Relaxed structures: I41/amd TiO2(112) on Pna21 CdP2(100)

1 cell of TiO2(112) on 1 of CdP2(100), with [1-10] along [001]; the film is strained by −1.0% and −3.4% in the plane and +2.9% along its normal. The learned potential PET-MAD placed the film on the substrate, for up to three pairs of terminations. DFT then relaxed up to 6 Å on each side of the interface, with the rest of the substrate held and the rest of the film rigid, and the same atoms of each slab alone.

The interface (8 Cd, 32 O, 16 P and 16 Ti atoms), relaxed in r2SCAN+rVV10:
72
Lattice="5.1701 0 0 0 5.4024 0 0 0 51.2" pbc="T T F"
P 4.522 2.498 6.672
Cd 2.795 0.645 6.958
P 3.411 3.843 7.965
P 0.71 1.497 8.117
P 1.788 3.017 9.223
Cd 0.014 4.845 9.563
Cd 2.588 2.16 11.457
P 4.375 0.318 11.791
P 3.357 4.176 12.915
P 0.772 1.226 13.04
P 1.79 5.085 14.163
Cd 0.003 3.242 14.498
Cd 2.588 0.541 16.416
P 4.375 2.384 16.751
P 3.357 3.927 17.875
P 0.772 1.475 17.999
P 1.79 3.019 19.123
Cd 0.003 4.861 19.458
Cd 2.626 2.138 21.361
P 4.471 0.369 21.721
P 3.34 4.228 22.715
P 0.909 1.163 23.041
Cd 0.105 3.321 24.038
P 1.952 5.051 24.223
O 3.681 2.891 25.76
O 4.65 0.107 25.967
Ti 3.39 4.431 26.804
Ti 4.543 1.672 26.893
O 3.4 0.804 27.948
O 0.904 1.697 28.001
O 1.792 4.372 27.997
O 4.338 3.492 28.051
Ti 0.674 3.305 29.142
Ti 1.99 0.575 29.18
O 1.97 2.288 30.145
O 0.687 5.008 30.14
O 3.255 0.231 30.585
O 4.604 2.933 30.626
Ti 3.232 1.954 31.564
Ti 4.603 4.653 31.567
O 4.521 0.948 32.579
O 3.31 3.648 32.58
O 1.936 1.659 32.954
O 0.724 4.356 32.957
Ti 0.647 0.655 33.964
Ti 2.018 3.355 33.967
O 0.725 2.35 34.981
O 1.936 5.052 34.979
O 4.521 0.36 35.354
O 3.309 3.058 35.357
Ti 4.603 2.056 36.367
Ti 3.232 4.759 36.365
O 3.31 1.051 37.381
O 4.521 3.753 37.38
O 0.724 1.759 37.758
O 1.936 4.464 37.754
Ti 2.018 0.758 38.768
Ti 0.647 3.46 38.765
O 1.968 2.45 39.766
O 0.693 5.151 39.766
O 3.285 0.405 40.148
O 4.545 3.108 40.144
Ti 3.308 2.12 41.146
Ti 4.529 4.819 41.148
O 4.537 1.069 42.2
O 3.298 3.769 42.2
O 2.005 1.706 42.467
O 0.66 4.405 42.468
Ti 0.849 0.862 43.502
Ti 1.815 3.563 43.505
O 0.735 2.373 44.492
O 1.927 5.074 44.492

The strained slab of I41/amd TiO2(112) alone (32 O and 16 Ti atoms), relaxed in r2SCAN+rVV10:
48
Lattice="5.1701 0 0 0 5.4024 0 0 0 32" pbc="T T F"
O 4.54 0.29 6.675
O 3.351 2.991 6.676
Ti 4.432 1.802 7.655
Ti 3.46 4.504 7.654
O 3.278 0.969 8.699
O 4.614 3.67 8.699
O 0.74 1.596 8.961
O 1.981 4.298 8.961
Ti 1.984 0.529 10.019
Ti 0.739 3.231 10.017
O 1.984 2.252 11.023
O 0.738 4.952 11.025
O 3.313 0.216 11.394
O 4.578 2.918 11.394
Ti 3.262 1.914 12.399
Ti 4.632 4.613 12.402
O 4.55 0.908 13.414
O 3.339 3.608 13.415
O 1.965 1.619 13.789
O 0.753 4.316 13.792
Ti 0.677 0.615 14.799
Ti 2.047 3.315 14.802
O 0.754 2.31 15.816
O 1.965 5.012 15.814
O 4.55 0.32 16.189
O 3.338 3.018 16.192
Ti 4.632 2.016 17.202
Ti 3.262 4.719 17.2
O 3.339 1.011 18.216
O 4.55 3.713 18.215
O 0.753 1.719 18.593
O 1.965 4.424 18.589
Ti 2.047 0.718 19.603
Ti 0.677 3.42 19.6
O 1.997 2.41 20.602
O 0.723 5.111 20.601
O 3.314 0.364 20.983
O 4.574 3.068 20.979
Ti 3.337 2.079 21.981
Ti 4.558 4.779 21.983
O 4.567 1.029 23.035
O 3.328 3.729 23.035
O 2.034 1.666 23.302
O 0.69 4.365 23.303
Ti 0.878 0.822 24.337
Ti 1.845 3.523 24.34
O 0.764 2.333 25.327
O 1.957 5.034 25.328
